Relaxed point defects in YCuS2 (Pnma)

Each is one defect in a periodic cell, named by the atoms that it adds and removes. Nearby atoms may have rearranged, and its site needn't be the most stable one. Unless it was free, the lattice is the bulk crystal's, which may come from another functional.

Y in place of one S atom (Cu16S31Y17, charge +2, atomic moments summing to 0.6 μB), loosely relaxed in r2SCAN+rVV10:
64
Lattice="0 7.8577 -6.2284 0 -7.8577 -6.2284 -13.379 0 0" pbc="T T T"
S -3.052 0.983 -11.218
S -6.285 -1.006 -10.93
S -12.906 -0.881 -10.853
S -9.516 0.982 -10.797
Cu -0.531 -2.848 -10.032
Cu -12.412 0.981 -9.498
Y -5.224 0.983 -9.501
Y -4.929 -2.912 -9.378
Y -8.574 -1.009 -9.301
Y -8.573 2.973 -9.302
Y -1.804 0.982 -8.963
Cu -13.018 -0.94 -8.239
Cu -13.016 2.905 -8.24
S -3.82 -0.811 -7.954
S -3.821 2.776 -7.953
S -3.985 -4.858 -7.866
S -10.649 -4.877 -7.751
S -7.176 -2.891 -7.81
S -7.279 0.983 -7.78
S -7.177 4.856 -7.81
S -0.535 -2.988 -7.716
S -10.751 -1.017 -7.715
S -10.75 2.979 -7.715
S -0.535 4.952 -7.717
Cu -6.122 -4.895 -7.041
Cu -5.994 -0.899 -7.032
Cu -5.997 2.865 -7.033
Y -11.569 -6.875 -6.316
Y -1.787 -4.942 -6.326
Y -1.788 6.906 -6.325
Y -11.594 -2.989 -6.157
Y -11.646 0.982 -6.206
Y -11.594 4.951 -6.155
Y -1.844 -1.179 -6.037
Y -1.844 3.144 -6.035
Cu -7.418 -6.878 -5.503
Cu -7.296 -2.908 -5.478
Cu -7.296 4.872 -5.48
Cu -7.257 0.984 -5.442
S -2.712 0.981 -4.804
S -6.286 -4.888 -4.703
S -12.883 -1.011 -4.654
S -6.12 -0.991 -4.693
S -9.409 0.983 -4.661
S -12.885 2.975 -4.652
S -6.12 2.956 -4.693
S -12.907 -5.014 -4.624
S -2.688 -3.138 -4.614
S -9.415 -2.927 -4.629
S -9.414 4.891 -4.628
S -2.688 5.102 -4.613
Cu -0.593 0.981 -3.941
Cu -0.532 -3.048 -3.803
Y -4.929 -2.982 -3.151
Y -8.47 -0.973 -3.118
Y -4.884 0.983 -3.129
Y -8.469 2.938 -3.117
Cu -12.778 -0.988 -2.343
Cu -12.778 2.949 -2.342
S -3.986 -1.035 -1.64
S -7.209 0.983 -1.587
S -0.521 0.981 -1.591
S -10.649 -1.018 -1.522
Cu -6.121 -0.997 -0.811

Y in place of one S atom (Cu16S31Y17, charge +4, atomic moments summing to 0.5 μB), loosely relaxed in r2SCAN+rVV10:
64
Lattice="0 7.8577 -6.2284 0 -7.8577 -6.2284 -13.379 0 0" pbc="T T T"
S -2.698 0.985 -10.977
S -12.776 -0.969 -10.935
S -6.211 -1.014 -10.901
S -9.409 0.982 -10.814
Cu -0.348 0.986 -10.69
Cu -0.535 -2.908 -10.001
Y -5.217 0.982 -9.484
Y -4.935 -2.938 -9.336
Y -8.542 -1.004 -9.305
Y -8.541 2.967 -9.306
Cu -12.654 -1.122 -8.686
Cu -12.655 3.088 -8.686
Cu -12.772 -4.876 -8.566
Y -2.026 0.98 -8.485
S -3.961 -4.879 -7.816
S -10.641 -4.812 -7.796
S -7.164 -2.891 -7.771
S -3.846 -0.848 -7.841
S -7.237 0.982 -7.762
S -3.845 2.812 -7.843
S -7.163 4.855 -7.77
S -0.531 -2.833 -7.693
S -10.699 -0.875 -7.674
S -10.699 2.844 -7.675
S -0.529 4.805 -7.694
Cu -6.102 -4.897 -7.001
Cu -6.032 -0.917 -6.989
Cu -6.032 2.882 -6.99
Cu -6.102 6.859 -7.003
Y -11.37 -6.872 -6.357
Y -1.735 -4.918 -6.395
Y -1.736 6.888 -6.394
Y -11.523 -2.905 -6.195
Y -11.522 4.874 -6.194
Y -11.536 0.985 -6.014
Y -1.912 -1.27 -5.855
Y -1.909 3.237 -5.859
Cu -7.331 -6.877 -5.496
Cu -7.262 -2.914 -5.447
Cu -7.163 0.982 -5.425
Cu -7.261 4.879 -5.445
S -2.72 0.984 -4.813
S -12.774 -4.918 -4.706
S -6.21 -4.88 -4.673
S -6.07 -0.995 -4.661
S -6.071 2.958 -4.66
S -9.381 -2.916 -4.614
S -12.907 -1.011 -4.642
S -9.302 0.983 -4.619
S -12.907 2.98 -4.641
S -9.38 4.879 -4.613
S -2.665 -3.27 -4.523
S -2.665 5.235 -4.525
Cu -0.605 0.985 -3.936
Cu -0.534 -2.982 -3.772
Y -4.936 -2.957 -3.108
Y -8.412 -0.991 -3.08
Y -4.872 0.983 -3.095
Y -8.412 2.955 -3.08
Cu -12.772 -1.01 -2.337
S -10.642 -1.075 -1.567
S -3.962 -1.015 -1.589
S -7.174 0.982 -1.564
S -0.446 0.985 -1.572

Y in place of one S atom (Cu16S31Y17, charge -2, atomic moments summing to 0.6 μB), relaxed in r2SCAN+rVV10:
64
Lattice="0 7.8577 -6.2284 0 -7.8577 -6.2284 -13.379 0 0" pbc="T T T"
Cu -7.392 0.98 -11.652
S -3.08 0.982 -11.22
S -6.273 -1.03 -10.928
S -12.902 -0.913 -10.909
S -9.525 0.982 -10.795
Cu -0.546 -2.854 -10.075
Cu -12.379 0.982 -9.497
Y -5.122 0.982 -9.466
Y -4.896 -2.861 -9.348
Y -8.531 -0.985 -9.293
Y -8.531 2.95 -9.293
Y -1.694 0.982 -8.917
Cu -12.752 -4.924 -8.539
Cu -12.998 -0.988 -8.253
Cu -12.998 2.951 -8.252
S -3.805 -0.829 -7.935
S -3.805 2.793 -7.935
S -4.009 -4.871 -7.846
S -0.543 -3.041 -7.753
S -7.194 -2.929 -7.819
S -7.276 0.983 -7.752
S -7.193 4.894 -7.819
S -0.543 5.005 -7.753
S -10.614 -4.905 -7.722
S -10.656 -1.061 -7.704
S -10.656 3.025 -7.703
Cu -6.006 -0.909 -7.078
Cu -6.006 2.874 -7.08
Cu -6.145 -4.931 -7.04
Y -11.935 0.982 -6.457
Y -11.623 -6.876 -6.296
Y -1.798 -4.903 -6.265
Y -1.798 6.867 -6.265
Y -11.628 -2.968 -6.187
Y -11.628 4.932 -6.187
Y -1.747 -1.019 -6.085
Y -1.748 2.982 -6.085
Cu -7.325 -2.886 -5.487
Cu -7.325 4.852 -5.488
Cu -7.335 0.983 -5.424
S -12.902 -4.981 -4.681
S -6.272 -4.863 -4.7
S -6.143 -0.986 -4.692
S -9.494 0.983 -4.673
S -6.142 2.951 -4.692
S -9.434 -2.951 -4.619
S -2.717 -3.029 -4.646
S -12.815 -1.013 -4.617
S -2.734 0.981 -4.623
S -12.815 2.977 -4.616
S -9.434 4.916 -4.62
S -2.717 4.993 -4.646
Cu -0.556 0.982 -3.904
Cu -0.547 -3.044 -3.844
Y -8.503 -0.953 -3.178
Y -8.503 2.918 -3.178
Y -4.896 -3.031 -3.119
Y -4.912 0.983 -3.109
Cu -12.752 -0.972 -2.311
S -4.009 -1.022 -1.617
S -7.269 0.982 -1.574
S -0.53 0.982 -1.558
S -10.614 -0.99 -1.494
Cu -6.146 -0.962 -0.813

Y in place of one S atom (Cu16S31Y17, charge -4, atomic moments summing to 0.6 μB), loosely relaxed in r2SCAN+rVV10:
64
Lattice="0 7.8577 -6.2284 0 -7.8577 -6.2284 -13.379 0 0" pbc="T T T"
S -6.211 -0.926 -10.984
S -12.738 -1.081 -10.88
S -9.521 0.984 -10.753
Cu -2.622 0.983 -10.774
Y -4.841 -2.8 -9.444
Y -8.407 -0.998 -9.364
Y -8.406 2.965 -9.362
Y -4.946 0.984 -9.211
Cu -12.734 -0.951 -8.56
Cu -12.733 2.914 -8.56
S -3.858 -4.829 -7.863
S -0.472 0.982 -7.858
S -0.451 -2.964 -7.78
S -7.206 -2.892 -7.802
S -7.279 0.983 -7.761
S -7.204 4.86 -7.801
S -0.45 4.928 -7.78
S -10.592 -4.969 -7.673
S -10.578 -0.982 -7.748
S -3.956 -0.985 -7.712
S -10.578 2.947 -7.745
S -3.955 2.95 -7.712
Cu -6.098 -0.925 -6.952
Cu -6.098 2.895 -6.952
Cu -5.681 -4.154 -6.805
Cu -5.667 6.105 -6.794
Y -1.683 -0.969 -6.293
Y -11.566 0.981 -6.273
Y -1.682 2.933 -6.293
Y -4.7 -6.876 -6.191
Y -1.669 -4.913 -6.164
Y -11.552 -2.95 -6.239
Y -11.551 4.916 -6.239
Y -1.667 6.878 -6.164
Y -11.719 -6.876 -6.122
Cu -7.531 -6.875 -5.47
Cu -7.318 -2.843 -5.367
Cu -7.326 0.98 -5.422
Cu -7.317 4.806 -5.368
S -6.211 -4.967 -4.755
S -12.739 -4.812 -4.652
S -2.65 -2.836 -4.708
S -12.76 -0.962 -4.698
S -2.643 0.982 -4.737
S -12.759 2.928 -4.698
S -2.65 4.801 -4.708
S -9.424 -2.89 -4.558
S -6.132 -0.971 -4.636
S -9.428 0.982 -4.566
S -6.132 2.934 -4.635
S -9.423 4.854 -4.559
Cu -0.519 -2.914 -3.888
Cu -0.521 0.983 -3.91
Cu -0.52 4.881 -3.888
Y -4.841 -3.094 -3.215
Y -4.87 0.981 -3.192
Y -8.383 -0.938 -3.024
Y -8.383 2.902 -3.024
Cu -12.698 -0.967 -2.34
Cu -12.699 2.929 -2.339
S -3.855 -1.064 -1.633
S -0.48 0.982 -1.593
S -7.108 0.983 -1.525
S -10.591 -0.924 -1.445

Y in place of one Cu atom (Cu15S32Y17, charge +2), loosely relaxed in r2SCAN+rVV10:
64
Lattice="0 7.8577 -6.2284 0 -7.8577 -6.2284 -13.379 0 0" pbc="T T T"
S -3.14 0.984 -11.442
S -6.229 -0.986 -10.925
S -12.995 -0.877 -10.865
S -9.447 0.984 -10.812
Cu -0.598 -2.959 -10.075
Y -1.201 0.993 -9.805
Y -4.915 -2.891 -9.429
Y -5.042 0.983 -9.442
Y -8.493 -0.98 -9.313
Y -8.492 2.947 -9.314
Cu -12.644 -1.043 -8.564
Cu -12.631 3.031 -8.578
Cu -12.741 -4.879 -8.546
S -3.81 -0.89 -7.986
S -3.807 2.855 -7.987
S -4.055 -4.866 -7.926
S -7.162 -2.887 -7.804
S -0.484 -2.889 -7.752
S -7.197 0.984 -7.797
S -7.161 4.853 -7.803
S -0.486 4.857 -7.751
S -10.63 -4.873 -7.706
S -10.603 -0.969 -7.636
S -10.602 2.939 -7.634
S -0.353 0.982 -7.445
Cu -5.952 -0.932 -7.053
Cu -5.95 2.898 -7.053
Cu -6.155 -4.898 -7.021
Y -1.87 -4.84 -6.53
Y -1.869 6.808 -6.524
Y -11.512 -6.874 -6.257
Y -11.566 -2.936 -6.163
Y -11.57 4.905 -6.159
Y -1.835 -1.008 -6.123
Y -1.833 2.974 -6.122
Y -11.435 0.984 -6.028
Cu -7.337 -6.874 -5.467
Cu -7.302 -2.93 -5.471
Cu -7.174 0.983 -5.472
Cu -7.303 4.896 -5.472
S -6.228 -4.905 -4.696
S -2.701 -3.06 -4.74
S -6.132 -1.009 -4.709
S -6.132 2.975 -4.71
S -2.702 5.025 -4.74
S -12.991 -5.007 -4.642
S -9.416 -2.94 -4.593
S -12.854 -1.008 -4.636
S -9.278 0.984 -4.576
S -2.699 0.983 -4.635
S -12.855 2.977 -4.636
S -9.416 4.908 -4.593
Cu -0.597 -2.929 -3.852
Cu -0.545 0.982 -3.855
Y -4.914 -2.999 -3.2
Y -4.957 0.983 -3.174
Y -8.433 -1.012 -3.07
Y -8.433 2.98 -3.071
Cu -12.741 -1.012 -2.318
S -4.054 -1.024 -1.696
S -7.223 0.984 -1.564
S -10.63 -1.019 -1.476
S -0.466 0.984 -1.536
Cu -6.155 -0.995 -0.793

Y in place of one Cu atom (Cu15S32Y17, charge +1, atomic moments summing to 0.6 μB), loosely relaxed in r2SCAN+rVV10:
64
Lattice="0 7.8577 -6.2284 0 -7.8577 -6.2284 -13.379 0 0" pbc="T T T"
S -3.134 0.986 -11.372
S -6.224 -0.986 -10.918
S -12.938 -0.934 -10.879
S -9.458 0.984 -10.832
Cu -0.583 -2.971 -10.093
Y -1.066 0.997 -9.862
Y -4.906 -2.9 -9.412
Y -5.032 0.983 -9.423
Y -8.508 -0.977 -9.329
Y -8.508 2.945 -9.329
Cu -12.674 -1.09 -8.556
Cu -12.664 3.075 -8.567
Cu -12.732 -4.879 -8.549
S -4.029 -4.869 -7.906
S -3.853 -0.903 -7.942
S -3.851 2.869 -7.943
S -7.174 -2.897 -7.808
S -0.504 -2.906 -7.758
S -7.219 0.984 -7.801
S -7.173 4.863 -7.808
S -0.501 4.877 -7.755
S -10.615 -4.897 -7.727
S -10.614 -0.981 -7.653
S -10.614 2.95 -7.652
S -0.395 0.971 -7.423
Cu -6.137 -4.898 -7.02
Cu -5.996 -0.936 -7.047
Cu -5.994 2.902 -7.046
Y -1.819 -4.887 -6.47
Y -1.824 6.853 -6.465
Y -11.599 -6.869 -6.244
Y -11.585 -2.977 -6.174
Y -11.584 4.943 -6.17
Y -1.831 -1.028 -6.126
Y -11.449 0.984 -6.059
Y -1.823 2.99 -6.131
Cu -7.341 -6.874 -5.465
Cu -7.296 -2.93 -5.469
Cu -7.176 0.983 -5.47
Cu -7.297 4.897 -5.47
S -12.93 -4.945 -4.656
S -6.223 -4.905 -4.689
S -2.702 -3.066 -4.719
S -12.85 -1.002 -4.652
S -6.128 -1.003 -4.699
S -2.72 0.984 -4.662
S -12.85 2.97 -4.652
S -6.128 2.97 -4.7
S -2.703 5.025 -4.723
S -9.413 -2.935 -4.606
S -9.28 0.984 -4.582
S -9.413 4.902 -4.605
Cu -0.581 -2.917 -3.865
Cu -0.561 0.984 -3.897
Y -4.907 -2.991 -3.183
Y -4.935 0.985 -3.157
Y -8.436 -1.01 -3.075
Y -8.435 2.978 -3.076
Cu -12.732 -1.01 -2.321
S -4.028 -1.021 -1.68
S -7.214 0.983 -1.566
S -0.484 0.983 -1.59
S -10.617 -0.99 -1.493
Cu -6.134 -0.995 -0.791

Cu in place of one S atom (Cu17S31Y16, charge +1), relaxed in r2SCAN+rVV10:
64
Lattice="0 7.8577 -6.2284 0 -7.8577 -6.2284 -13.379 0 0" pbc="T T T"
S -12.833 -0.986 -10.894
S -6.225 -1.006 -10.872
S -2.717 0.982 -10.913
S -9.417 0.982 -10.849
Cu -0.502 0.982 -10.36
Cu -0.566 -2.895 -10.061
Y -5.025 0.984 -9.458
Y -4.872 -2.919 -9.336
Y -8.574 -0.987 -9.297
Y -8.573 2.951 -9.298
Cu -12.792 -4.864 -8.569
Cu -12.999 -0.297 -8.465
Cu -1.99 0.977 -8.478
Cu -12.998 2.255 -8.466
S -3.833 -0.853 -7.907
S -3.838 2.822 -7.904
S -10.647 -4.893 -7.763
S -3.979 -4.89 -7.797
S -7.176 -2.889 -7.788
S -0.538 -2.928 -7.75
S -10.863 -0.915 -7.812
S -7.228 0.982 -7.799
S -10.863 2.877 -7.814
S -7.178 4.855 -7.789
S -0.538 4.893 -7.75
Cu -6.119 -4.896 -6.981
Cu -5.984 -0.915 -7.009
Cu -5.989 2.885 -7.009
Cu -6.119 6.859 -6.983
Y -11.562 -6.875 -6.252
Y -1.763 -4.913 -6.275
Y -1.764 6.876 -6.276
Y -11.593 -2.941 -6.234
Y -11.593 4.902 -6.234
Y -1.78 -1.055 -6.147
Y -11.481 0.982 -6.061
Y -1.78 3.017 -6.15
Cu -7.299 -6.875 -5.464
Cu -7.148 0.983 -5.455
Cu -7.276 -2.919 -5.448
Cu -7.276 4.886 -5.448
S -12.833 -4.91 -4.664
S -2.692 -2.999 -4.682
S -12.848 -0.985 -4.674
S -6.099 -1.001 -4.655
S -2.704 0.982 -4.736
S -12.85 2.948 -4.674
S -6.1 2.965 -4.654
S -2.693 4.96 -4.684
S -6.226 -4.887 -4.644
S -9.412 -2.922 -4.631
S -9.283 0.983 -4.627
S -9.412 4.886 -4.63
Cu -0.578 0.983 -3.907
Cu -0.563 -2.998 -3.832
Y -4.873 -2.974 -3.108
Y -8.435 -1.001 -3.082
Y -4.862 0.983 -3.102
Y -8.434 2.966 -3.081
Cu -12.792 -1.026 -2.339
S -3.98 -1.004 -1.571
S -7.192 0.982 -1.566
S -0.517 0.981 -1.564
S -10.647 -1.001 -1.533

Cu in place of one S atom (Cu17S31Y16, charge +3), relaxed in r2SCAN+rVV10:
64
Lattice="0 7.8577 -6.2284 0 -7.8577 -6.2284 -13.379 0 0" pbc="T T T"
S -12.9 -0.971 -10.926
S -9.359 0.982 -10.879
S -6.105 -0.973 -10.831
Cu -13.315 0.983 -9.917
Y -4.882 -2.963 -9.3
Y -8.506 -0.984 -9.323
Y -8.506 2.948 -9.323
Y -5.055 0.982 -9.183
Cu -12.747 -1.07 -8.554
Cu -12.745 3.036 -8.554
S -10.666 -4.89 -7.754
S -7.209 -2.933 -7.794
S -0.515 -2.932 -7.788
S -3.948 -0.972 -7.829
S -0.559 0.982 -7.757
S -3.948 2.936 -7.829
S -7.209 4.897 -7.794
S -0.514 4.897 -7.788
S -4.001 -5.023 -7.712
S -10.655 -0.973 -7.726
S -7.247 0.982 -7.744
S -10.654 2.938 -7.724
Cu -6.08 -0.999 -6.972
Cu -6.08 2.964 -6.972
Cu -6.23 -4.829 -6.943
Cu -6.231 6.793 -6.943
Cu -4.807 -6.876 -6.591
Y -1.69 -4.761 -6.363
Y -1.689 6.726 -6.363
Y -11.525 -6.875 -6.257
Y -11.532 -2.937 -6.196
Y -1.795 -0.982 -6.2
Y -11.581 0.982 -6.188
Y -1.796 2.946 -6.2
Y -11.533 4.903 -6.195
Cu -7.214 -6.876 -5.476
Cu -7.242 -2.955 -5.444
Cu -7.28 0.981 -5.43
Cu -7.241 4.921 -5.443
S -12.899 -4.921 -4.698
S -2.727 -3.005 -4.707
S -12.852 -0.992 -4.676
S -6.152 -1.003 -4.652
S -2.654 0.982 -4.659
S -12.852 2.957 -4.676
S -6.151 2.967 -4.652
S -2.727 4.97 -4.707
S -6.104 -4.921 -4.603
S -9.367 -2.966 -4.643
S -9.402 0.982 -4.617
S -9.367 4.93 -4.643
Cu -0.586 -2.936 -3.904
Cu -0.586 4.901 -3.905
Cu -0.526 0.981 -3.84
Y -4.909 0.982 -3.312
Y -4.883 -2.931 -3.072
Y -8.501 -0.994 -3.106
Y -8.501 2.957 -3.106
Cu -12.776 -0.968 -2.367
Cu -12.776 2.934 -2.367
S -7.201 0.982 -1.594
S -10.665 -1.003 -1.525
S -4.002 -0.872 -1.484
S -0.555 0.983 -1.485

Cu in place of one S atom (Cu17S31Y16, charge -1), loosely relaxed in r2SCAN+rVV10:
64
Lattice="0 7.8577 -6.2284 0 -7.8577 -6.2284 -13.379 0 0" pbc="T T T"
S -12.81 -0.991 -10.87
S -6.149 -0.978 -10.879
S -9.386 0.983 -10.876
S -2.651 0.982 -10.857
Cu -0.461 0.989 -10.254
Cu -0.543 -2.951 -10.088
Y -4.89 -2.94 -9.332
Y -8.504 -0.989 -9.336
Y -4.878 0.979 -9.333
Y -8.506 2.955 -9.335
Cu -12.934 -1.024 -8.468
Cu -12.934 2.987 -8.467
Cu -0.669 0.981 -7.889
S -3.962 -4.921 -7.812
S -7.221 -2.963 -7.817
S -10.687 -1.008 -7.795
S -3.974 -0.984 -7.797
S -7.223 0.983 -7.811
S -3.976 2.947 -7.803
S -10.687 2.974 -7.796
S -7.221 4.928 -7.817
S -10.637 -4.916 -7.738
S -0.525 -3.053 -7.747
S -0.526 5.02 -7.748
Cu -6.102 -4.921 -7.001
Cu -6.121 -0.991 -7.004
Cu -6.119 2.953 -7.003
Y -11.756 0.985 -6.37
Y -11.582 -6.872 -6.228
Y -1.767 -4.921 -6.208
Y -11.596 -2.935 -6.24
Y -1.763 -1.057 -6.21
Y -1.761 3.025 -6.214
Y -11.597 4.901 -6.239
Y -1.768 6.887 -6.207
Cu -7.255 -6.874 -5.475
Cu -7.25 -2.952 -5.471
Cu -7.306 0.983 -5.469
Cu -7.251 4.917 -5.47
S -2.706 0.985 -4.765
S -9.391 -2.95 -4.665
S -2.696 -2.99 -4.663
S -12.827 -0.983 -4.66
S -6.154 -0.979 -4.659
S -9.465 0.982 -4.705
S -6.154 2.945 -4.658
S -12.828 2.951 -4.661
S -9.391 4.916 -4.662
S -2.696 4.957 -4.663
S -12.808 -4.894 -4.643
S -6.148 -4.913 -4.65
Cu -0.543 -2.938 -3.86
Cu -0.577 0.985 -3.931
Y -8.506 -0.962 -3.158
Y -8.507 2.927 -3.158
Y -4.89 -2.946 -3.103
Y -4.868 0.979 -3.139
Cu -12.775 -0.946 -2.326
Cu -12.776 2.911 -2.326
S -3.961 -0.972 -1.582
S -7.21 0.983 -1.601
S -10.636 -0.974 -1.509
S -0.528 0.983 -1.547
Cu -6.102 -0.974 -0.773

Cu in place of one S atom (Cu17S31Y16, charge -3), relaxed in r2SCAN+rVV10:
64
Lattice="0 7.8577 -6.2284 0 -7.8577 -6.2284 -13.379 0 0" pbc="T T T"
S -12.787 -1.017 -10.944
S -6.143 -0.978 -10.873
S -9.393 0.982 -10.875
S -2.588 0.983 -10.827
Cu -0.533 -2.929 -10.117
Cu -0.368 0.989 -10.078
Y -4.866 -2.952 -9.333
Y -8.507 -0.99 -9.334
Y -4.821 0.982 -9.346
Y -8.508 2.954 -9.333
Cu -12.899 -0.944 -8.525
Cu -12.906 2.919 -8.519
S -3.983 -4.917 -7.773
S -7.226 -2.969 -7.827
S -0.542 -3.035 -7.779
S -10.644 -1.012 -7.807
S -3.988 -0.992 -7.795
S -7.201 0.982 -7.827
Cu -0.715 0.984 -7.766
S -10.647 2.979 -7.807
S -3.988 2.956 -7.795
S -7.226 4.933 -7.827
S -0.543 5.003 -7.779
S -10.625 -4.922 -7.744
Cu -6.131 -4.925 -6.996
Cu -6.128 -0.994 -7.002
Cu -6.128 2.957 -7.002
Cu -6.131 6.888 -6.996
Y -11.886 0.984 -6.459
Y -11.625 -2.91 -6.282
Y -11.626 4.878 -6.281
Y -11.619 -6.874 -6.228
Y -1.734 -4.897 -6.183
Y -1.725 -0.972 -6.221
Y -1.727 2.939 -6.22
Y -1.734 6.864 -6.182
Cu -7.264 -6.875 -5.467
Cu -7.255 -2.95 -5.476
Cu -7.323 0.983 -5.482
Cu -7.255 4.915 -5.477
S -12.788 -4.871 -4.717
S -9.394 -2.959 -4.679
S -12.805 -0.999 -4.652
S -6.161 -0.977 -4.652
S -9.471 0.983 -4.712
S -6.161 2.943 -4.652
S -12.807 2.966 -4.652
S -9.394 4.924 -4.679
S -6.144 -4.915 -4.644
S -2.712 -2.972 -4.648
S -2.753 0.982 -4.649
S -2.712 4.939 -4.646
Cu -0.534 -2.96 -3.888
Cu -0.591 0.985 -3.899
Y -8.528 -0.957 -3.184
Y -8.528 2.922 -3.185
Y -4.866 -2.94 -3.105
Y -4.873 0.982 -3.098
Cu -12.769 -0.956 -2.326
Cu -12.77 2.922 -2.325
S -7.253 0.982 -1.593
S -10.624 -0.969 -1.516
S -3.983 -0.977 -1.543
S -0.534 0.983 -1.542

Cu in place of one S atom (Cu17S31Y16, charge +2, atomic moments summing to 0.5 μB), loosely relaxed in r2SCAN+rVV10:
64
Lattice="0 7.8577 -6.2284 0 -7.8577 -6.2284 -13.379 0 0" pbc="T T T"
S -12.885 -0.973 -10.905
S -6.156 -0.991 -10.857
S -9.387 0.982 -10.861
Cu -0.596 -2.956 -10.102
Cu -13.347 0.984 -9.909
Y -4.917 -2.952 -9.333
Y -8.509 -0.989 -9.316
Y -4.959 0.981 -9.318
Y -8.509 2.952 -9.316
Cu -12.782 -1.08 -8.529
Cu -12.78 3.052 -8.535
S -3.948 -0.971 -7.865
S -3.947 2.934 -7.866
S -3.989 -4.987 -7.759
S -7.206 -2.955 -7.796
S -0.552 -2.963 -7.754
S -7.197 0.982 -7.803
S -7.206 4.918 -7.796
S -0.553 4.929 -7.754
S -10.672 -4.89 -7.749
S -10.671 -0.979 -7.722
S -0.575 0.982 -7.748
S -10.672 2.945 -7.724
Cu -6.158 -4.95 -6.968
Cu -6.078 -0.994 -7.002
Cu -6.077 2.954 -7.002
Cu -6.158 6.915 -6.966
Cu -4.072 -6.876 -6.493
Y -11.539 -6.875 -6.255
Y -1.727 -4.869 -6.259
Y -1.728 6.835 -6.258
Y -11.56 -2.941 -6.197
Y -1.821 -0.979 -6.199
Y -11.6 0.984 -6.191
Y -1.82 2.944 -6.199
Y -11.562 4.905 -6.196
Cu -7.245 -6.875 -5.461
Cu -7.267 -2.96 -5.462
Cu -7.274 0.982 -5.468
Cu -7.269 4.924 -5.462
S -12.886 -4.918 -4.678
S -2.733 -2.992 -4.695
S -12.87 -0.99 -4.672
S -6.165 -0.996 -4.669
S -2.704 0.982 -4.665
S -12.871 2.955 -4.672
S -6.166 2.96 -4.67
S -2.732 4.957 -4.695
S -6.155 -4.904 -4.628
S -9.394 -2.964 -4.635
S -9.399 0.982 -4.637
S -9.395 4.926 -4.634
Cu -0.596 -2.935 -3.875
Cu -0.568 0.982 -3.852
Y -4.953 0.982 -3.242
Y -4.918 -2.942 -3.104
Y -8.506 -0.994 -3.112
Y -8.507 2.957 -3.112
Cu -12.798 -0.972 -2.348
Cu -12.798 2.934 -2.347
S -7.238 0.982 -1.589
S -10.672 -1.003 -1.52
S -3.99 -0.908 -1.532
S -0.53 0.983 -1.499

Cu in place of one S atom (Cu17S31Y16, charge -2, atomic moments summing to 0.6 μB), loosely relaxed in r2SCAN+rVV10:
64
Lattice="0 7.8577 -6.2284 0 -7.8577 -6.2284 -13.379 0 0" pbc="T T T"
S -12.796 -1.008 -10.907
S -6.147 -0.979 -10.877
S -9.391 0.983 -10.877
S -2.622 0.984 -10.847
Cu -0.419 0.985 -10.156
Cu -0.537 -2.94 -10.106
Y -4.875 -2.945 -9.334
Y -8.507 -0.99 -9.335
Y -4.85 0.983 -9.342
Y -8.506 2.955 -9.335
Cu -12.926 -0.992 -8.487
Cu -12.926 2.96 -8.489
S -3.968 -4.918 -7.791
S -7.221 -2.964 -7.822
S -0.536 -3.045 -7.764
S -10.671 -1.007 -7.797
S -3.974 -0.985 -7.798
S -7.211 0.983 -7.817
Cu -0.696 0.984 -7.829
S -10.671 2.975 -7.799
S -3.974 2.951 -7.796
S -7.221 4.93 -7.822
S -0.536 5.012 -7.764
S -10.631 -4.921 -7.74
Cu -6.114 -4.923 -7
Cu -6.119 -0.993 -7.003
Cu -6.119 2.956 -7.003
Y -11.849 0.984 -6.424
Y -11.613 -2.926 -6.262
Y -11.613 4.892 -6.262
Y -11.607 -6.873 -6.223
Y -1.744 -4.915 -6.192
Y -1.732 -0.992 -6.217
Y -1.732 2.96 -6.217
Y -1.744 6.883 -6.192
Cu -7.259 -6.874 -5.471
Cu -7.253 -2.95 -5.474
Cu -7.319 0.983 -5.474
Cu -7.254 4.916 -5.474
S -12.796 -4.882 -4.679
S -9.396 -2.953 -4.672
S -2.699 -2.968 -4.671
S -12.813 -0.989 -4.651
S -6.156 -0.978 -4.655
S -9.482 0.983 -4.727
S -2.737 0.983 -4.684
S -6.156 2.944 -4.655
S -12.814 2.956 -4.651
S -9.396 4.918 -4.672
S -2.699 4.935 -4.671
S -6.147 -4.913 -4.649
Cu -0.537 -2.95 -3.878
Cu -0.584 0.984 -3.91
Y -8.518 -0.956 -3.175
Y -8.518 2.921 -3.174
Y -4.875 -2.947 -3.106
Y -4.874 0.983 -3.113
Cu -12.77 -0.947 -2.322
Cu -12.771 2.913 -2.322
S -3.969 -0.975 -1.564
S -7.231 0.983 -1.596
S -10.631 -0.969 -1.51
S -0.531 0.983 -1.544
Cu -6.113 -0.972 -0.771
